Relaxed surfaces of Pt4Cu7 (P-1)

Miller indices refer to the conventional cell with roughly a = 4.6 Å, b = 4.7 Å, c = 7.1 Å, alpha = 83.7°, beta = 89.8°, gamma = 80.6°. A slab's termination, or an adsorbate's site, needn't be the most stable one. Unless it was free, the lattice is the bulk crystal's, which may come from another functional.

A (120) slab with CH3 added as an adsorbate (CCu28H3Pt16), relaxed in r2SCAN with the first 22 atoms held:
48
Lattice="7.0333 0 0 -0.5056 9.4328 0 0 0 20.7801" pbc="T T F"
Cu 4.015 0.553 5.924
Cu 6.517 1.381 5.892
Cu 2.027 2.245 5.938
Pt 4.532 3.115 5.898
Cu -0.014 3.991 5.924
Pt 2.469 4.874 5.923
Cu 5.006 5.673 5.886
Cu 0.481 6.548 5.925
Cu 2.982 7.417 5.909
Pt 5.515 8.259 5.887
Pt 0.975 9.151 5.9
Cu 5.522 0.188 8.049
Pt 6.018 2.759 8.041
Cu 6.516 5.371 8.012
Pt 4.499 7.021 8.03
Cu 0.975 1.082 8.086
Cu 3.507 1.948 8.066
Pt 1.482 3.674 8.077
Cu 4.002 4.498 8.084
Cu 1.963 6.248 8.066
Cu -0.023 7.934 8.062
Pt 2.47 8.86 8.063
Cu 2.462 0.774 10.227
Pt 5.007 1.542 10.212
Cu 0.462 2.468 10.21
Pt 2.981 3.375 10.244
Cu 5.499 4.166 10.234
Cu 3.489 5.898 10.214
Pt 5.976 6.705 10.219
Pt 1.449 7.636 10.23
Cu 3.972 8.449 10.209
Cu 6.501 9.315 10.191
Cu 0.957 5.029 10.254
Cu -0.021 3.867 12.334
Cu 0.457 6.425 12.337
Cu 5.446 8.175 12.328
Cu 3.966 0.432 12.353
Pt 6.5 1.262 12.376
Pt 1.958 2.145 12.381
Cu 4.498 2.995 12.354
Cu 2.456 4.742 12.363
Pt 2.942 7.304 12.371
Cu 0.956 9.024 12.38
Pt 5.026 5.552 12.523
C 4.882 5.241 14.573
H 4.689 4.197 14.825
H 5.832 5.545 15.014
H 4.078 5.858 14.972

A (013) slab with C added as an adsorbate (CCu56Pt32), relaxed in r2SCAN with the first 44 atoms held:
89
Lattice="9.039 0 0 -2.2231 14.6686 0 0 0 20.7658" pbc="T T F"
Cu 3.751 1.312 5.899
Cu 8.271 1.312 5.899
Pt 1.534 2.641 5.903
Pt 6.054 2.641 5.903
Cu 3.775 4.004 5.894
Cu 8.295 4.004 5.894
Pt 1.516 5.35 5.883
Pt 6.035 5.35 5.883
Cu -0.713 6.654 5.917
Cu 3.806 6.654 5.917
Cu 1.498 8.003 5.909
Cu 6.017 8.003 5.909
Cu -0.734 9.337 5.922
Cu 3.785 9.337 5.922
Pt 1.472 10.664 5.898
Pt 5.991 10.664 5.898
Cu -0.769 12.002 5.898
Cu 3.75 12.002 5.898
Pt 1.472 13.324 5.906
Pt 5.991 13.324 5.906
Cu -0.739 14.66 5.903
Cu 3.78 14.66 5.903
Pt 2.313 6.653 8.031
Pt 6.833 6.653 8.031
Cu 0.025 7.997 8.033
Cu 4.544 7.997 8.033
Pt 2.29 9.332 8.034
Pt 6.809 9.332 8.034
Cu 0.007 13.298 8.05
Cu 4.527 13.298 8.05
Cu 2.215 1.322 8.076
Cu 6.735 1.322 8.076
Pt -0.081 2.674 8.064
Pt 4.438 2.674 8.064
Cu 2.245 4.013 8.064
Cu 6.765 4.013 8.064
Cu 0.006 5.315 8.054
Cu 4.526 5.315 8.054
Cu 0.032 10.689 8.051
Cu 4.552 10.689 8.051
Cu 2.298 11.99 8.053
Cu 6.817 11.99 8.053
Pt 2.26 14.648 8.051
Pt 6.779 14.648 8.051
Cu 3.005 0.03 10.208
Cu 7.524 0.022 10.211
Cu 0.715 1.33 10.211
Cu 5.239 1.329 10.213
Cu 2.985 2.636 10.212
Cu 7.503 2.63 10.212
Pt 0.727 3.98 10.229
Pt 5.246 3.982 10.229
Cu 2.993 5.329 10.235
Cu 7.512 5.315 10.221
Pt 0.708 6.672 10.232
Pt 5.23 6.664 10.227
Cu 3.012 7.998 10.229
Cu 7.545 8.011 10.219
Cu 0.776 9.303 10.192
Cu 5.304 9.309 10.199
Pt -1.4 10.641 10.219
Pt 3.088 10.633 10.224
Cu 0.797 12.003 10.18
Cu 5.319 12 10.181
Pt -1.471 13.342 10.211
Pt 3.043 13.338 10.221
Cu 3.759 3.976 12.346
Cu 8.273 3.968 12.34
Cu -0.807 6.6 12.324
Pt 1.536 0.012 12.352
Pt 6.075 0.017 12.36
Cu 3.789 1.337 12.371
Cu 8.306 1.331 12.372
Pt 1.549 2.653 12.372
Pt 6.065 2.667 12.373
Cu 1.525 5.259 12.354
Cu 6.042 5.307 12.356
Cu 3.78 6.615 12.359
Pt 6.048 7.965 12.376
Cu 3.807 9.289 12.353
Pt 5.993 10.692 12.352
Pt 1.56 10.819 12.441
Cu -0.743 12.055 12.366
Cu 3.838 12.065 12.368
Cu 6.062 13.348 12.362
Cu 1.542 13.423 12.379
Pt 1.539 7.849 12.451
Cu -0.786 9.372 12.492
C 0.938 9.333 13.393

A (013) slab with C added as an adsorbate (CCu56Pt32), relaxed in r2SCAN with the first 44 atoms held:
89
Lattice="9.039 0 0 -2.2231 14.6686 0 0 0 20.7658" pbc="T T F"
Cu 3.751 1.312 5.899
Cu 8.271 1.312 5.899
Pt 1.534 2.641 5.903
Pt 6.054 2.641 5.903
Cu 3.775 4.004 5.894
Cu 8.295 4.004 5.894
Pt 1.516 5.35 5.883
Pt 6.035 5.35 5.883
Cu -0.713 6.654 5.917
Cu 3.806 6.654 5.917
Cu 1.498 8.003 5.909
Cu 6.017 8.003 5.909
Cu -0.734 9.337 5.922
Cu 3.785 9.337 5.922
Pt 1.472 10.664 5.898
Pt 5.991 10.664 5.898
Cu -0.769 12.002 5.898
Cu 3.75 12.002 5.898
Pt 1.472 13.324 5.906
Pt 5.991 13.324 5.906
Cu -0.739 14.66 5.903
Cu 3.78 14.66 5.903
Pt 2.313 6.653 8.031
Pt 6.833 6.653 8.031
Cu 0.025 7.997 8.033
Cu 4.544 7.997 8.033
Pt 2.29 9.332 8.034
Pt 6.809 9.332 8.034
Cu 0.007 13.298 8.05
Cu 4.527 13.298 8.05
Cu 2.215 1.322 8.076
Cu 6.735 1.322 8.076
Pt -0.081 2.674 8.064
Pt 4.438 2.674 8.064
Cu 2.245 4.013 8.064
Cu 6.765 4.013 8.064
Cu 0.006 5.315 8.054
Cu 4.526 5.315 8.054
Cu 0.032 10.689 8.051
Cu 4.552 10.689 8.051
Cu 2.298 11.99 8.053
Cu 6.817 11.99 8.053
Pt 2.26 14.648 8.051
Pt 6.779 14.648 8.051
Cu 3.006 0.022 10.21
Cu 7.527 0.031 10.209
Cu 0.721 1.33 10.212
Cu 5.236 1.326 10.21
Cu 2.986 2.629 10.213
Cu 7.507 2.632 10.211
Pt 0.73 3.981 10.229
Pt 5.25 3.977 10.225
Cu 2.998 5.317 10.225
Cu 7.513 5.319 10.223
Pt 0.716 6.664 10.227
Pt 5.232 6.672 10.249
Cu 3.022 8.007 10.208
Cu 7.541 7.999 10.227
Cu 0.773 9.307 10.211
Cu 5.316 9.302 10.225
Pt -1.422 10.641 10.208
Pt 3.129 10.648 10.199
Cu 0.806 11.995 10.186
Cu 5.323 12.012 10.191
Pt -1.472 13.338 10.218
Pt 3.049 13.344 10.211
Cu 3.758 3.969 12.34
Cu 8.281 3.953 12.343
Cu -0.733 6.562 12.345
Cu 3.713 6.632 12.335
Cu 3.768 9.303 12.344
Pt 1.56 0.018 12.357
Pt 6.061 -0.001 12.359
Cu 3.792 1.323 12.374
Cu 8.313 1.338 12.372
Pt 6.066 2.637 12.368
Pt 1.555 2.665 12.373
Cu 6.046 5.229 12.359
Cu 1.529 5.303 12.356
Pt 1.5 7.96 12.381
Pt 1.491 10.673 12.351
Cu 3.775 12.037 12.362
Cu -0.672 12.064 12.351
Cu 1.543 13.344 12.359
Cu 6.068 13.437 12.375
Pt 6.065 7.798 12.48
Cu -0.75 9.332 12.502
Pt 6.034 10.849 12.463
C 6.468 9.331 13.433

A (013) slab with CH3 added as an adsorbate (CCu56H3Pt32), relaxed in r2SCAN with the first 44 atoms held:
92
Lattice="9.039 0 0 -2.2231 14.6686 0 0 0 20.7658" pbc="T T F"
Cu 3.751 1.312 5.899
Cu 8.271 1.312 5.899
Pt 1.534 2.641 5.903
Pt 6.054 2.641 5.903
Cu 3.775 4.004 5.894
Cu 8.295 4.004 5.894
Pt 1.516 5.35 5.883
Pt 6.035 5.35 5.883
Cu -0.713 6.654 5.917
Cu 3.806 6.654 5.917
Cu 1.498 8.003 5.909
Cu 6.017 8.003 5.909
Cu -0.734 9.337 5.922
Cu 3.785 9.337 5.922
Pt 1.472 10.664 5.898
Pt 5.991 10.664 5.898
Cu -0.769 12.002 5.898
Cu 3.75 12.002 5.898
Pt 1.472 13.324 5.906
Pt 5.991 13.324 5.906
Cu -0.739 14.66 5.903
Cu 3.78 14.66 5.903
Pt 2.313 6.653 8.031
Pt 6.833 6.653 8.031
Cu 0.025 7.997 8.033
Cu 4.544 7.997 8.033
Pt 2.29 9.332 8.034
Pt 6.809 9.332 8.034
Cu 0.007 13.298 8.05
Cu 4.527 13.298 8.05
Cu 2.215 1.322 8.076
Cu 6.735 1.322 8.076
Pt -0.081 2.674 8.064
Pt 4.438 2.674 8.064
Cu 2.245 4.013 8.064
Cu 6.765 4.013 8.064
Cu 0.006 5.315 8.054
Cu 4.526 5.315 8.054
Cu 0.032 10.689 8.051
Cu 4.552 10.689 8.051
Cu 2.298 11.99 8.053
Cu 6.817 11.99 8.053
Pt 2.26 14.648 8.051
Pt 6.779 14.648 8.051
Cu 3.014 0.017 10.213
Cu 7.531 0.018 10.213
Cu 0.725 1.329 10.211
Cu 5.244 1.326 10.21
Cu 2.988 2.63 10.213
Cu 7.506 2.628 10.214
Pt 0.73 3.983 10.229
Pt 5.251 3.983 10.23
Cu 2.992 5.318 10.229
Cu 7.514 5.321 10.23
Pt 0.706 6.669 10.229
Pt 5.224 6.664 10.228
Cu 3.017 8.004 10.206
Cu 7.533 8.007 10.206
Cu 0.777 9.318 10.221
Cu 5.287 9.312 10.2
Pt -1.419 10.648 10.199
Pt 3.064 10.635 10.219
Cu 0.807 11.978 10.218
Cu 5.316 11.99 10.187
Pt -1.459 13.339 10.211
Pt 3.055 13.329 10.211
Cu 3.751 3.985 12.337
Cu 8.27 3.984 12.337
Cu -0.79 6.662 12.34
Cu 3.738 6.658 12.343
Cu 3.786 1.318 12.362
Cu 8.307 1.319 12.365
Pt 1.546 2.658 12.368
Pt 6.064 2.655 12.367
Cu 1.517 5.317 12.352
Cu 6.038 5.315 12.353
Pt 1.507 7.962 12.369
Pt 6.023 7.966 12.375
Cu -0.753 9.308 12.353
Cu 3.771 9.305 12.361
Pt 6.003 10.675 12.356
Cu -0.728 12.007 12.352
Cu 3.798 12.009 12.355
Cu 1.54 13.345 12.35
Cu 6.058 13.326 12.356
Pt -0.679 14.665 12.356
Pt 3.846 14.661 12.354
Pt 1.509 10.683 12.548
C 1.186 10.804 14.587
H 0.277 11.353 14.831
H 1.12 9.796 14.995
H 2.051 11.319 15.007
